Relaxed crystal structures

FeRh (Pm-3m), relaxed in PBE:
{"group": "Pm-3m", "cell": {"a": 2.991}, "sites": [["Fe", "1a", 0, 0, 0], ["Rh", "1b", 0.5, 0.5, 0.5]]}

Fe3Rh5 (Im-3m), relaxed in r2SCAN:
{"group": "Im-3m", "cell": {"a": 6.032}, "sites": [["Fe", "6b", 0, 0.5, 0.5], ["Rh", "8c", 0.25, 0.25, 0.25], ["Rh", "2a", 0, 0, 0]]}

Fe9Rh7 (Pm-3m), relaxed in r2SCAN:
{"group": "Pm-3m", "cell": {"a": 5.96}, "sites": [["Fe", "1a", 0, 0, 0], ["Fe", "8g", 0.2473, 0.2473, 0.2473], ["Rh", "1b", 0.5, 0.5, 0.5], ["Rh", "3c", 0, 0.5, 0.5], ["Rh", "3d", 0.5, 0, 0]]}

Fe7Rh9 (Pm-3m), relaxed in r2SCAN:
{"group": "Pm-3m", "cell": {"a": 6.006}, "sites": [["Rh", "1a", 0, 0, 0], ["Rh", "8g", 0.2555, 0.2555, 0.2555], ["Fe", "1b", 0.5, 0.5, 0.5], ["Fe", "3c", 0, 0.5, 0.5], ["Fe", "3d", 0.5, 0, 0]]}

Fe5Rh7 (P4/mmm), relaxed in r2SCAN:
{"group": "P4/mmm", "cell": {"a": 2.98, "c": 18.369}, "sites": [["Rh", "1a", 0, 0, 0], ["Rh", "2h", 0.5, 0.5, 0.095], ["Fe", "2g", 0, 0, 0.1707], ["Rh", "2h", 0.5, 0.5, 0.2553], ["Fe", "2g", 0, 0, 0.3356], ["Rh", "2h", 0.5, 0.5, 0.4183], ["Fe", "1b", 0, 0, 0.5]]}

FeRh2 (I4/mmm), relaxed in r2SCAN:
{"group": "I4/mmm", "cell": {"a": 2.963, "c": 9.409}, "sites": [["Fe", "2a", 0, 0, 0], ["Rh", "4e", 0, 0, 0.3454]]}

Fe4Rh5 (P4/mmm), relaxed in r2SCAN:
{"group": "P4/mmm", "cell": {"a": 9.034, "c": 2.985}, "sites": [["Rh", "1a", 0, 0, 0], ["Fe", "4l", 0.3273, 0, 0], ["Fe", "4j", 0.3349, 0.3349, 0], ["Rh", "4k", 0.1762, 0.1762, 0.5], ["Rh", "4o", 0.1656, 0.5, 0.5], ["Rh", "1d", 0.5, 0.5, 0.5]]}

Fe8Rh11 (I4/mmm), relaxed in r2SCAN:
{"group": "I4/mmm", "cell": {"a": 2.97, "c": 58.57}, "sites": [["Rh", "2a", 0, 0, 0], ["Rh", "4e", 0, 0, 0.0516], ["Rh", "4e", 0, 0, 0.1031], ["Rh", "4e", 0, 0, 0.1546], ["Rh", "4e", 0, 0, 0.205], ["Rh", "4e", 0, 0, 0.264], ["Fe", "4e", 0, 0, 0.4742], ["Fe", "4e", 0, 0, 0.4225], ["Fe", "4e", 0, 0, 0.3708], ["Fe", "4e", 0, 0, 0.3187]]}
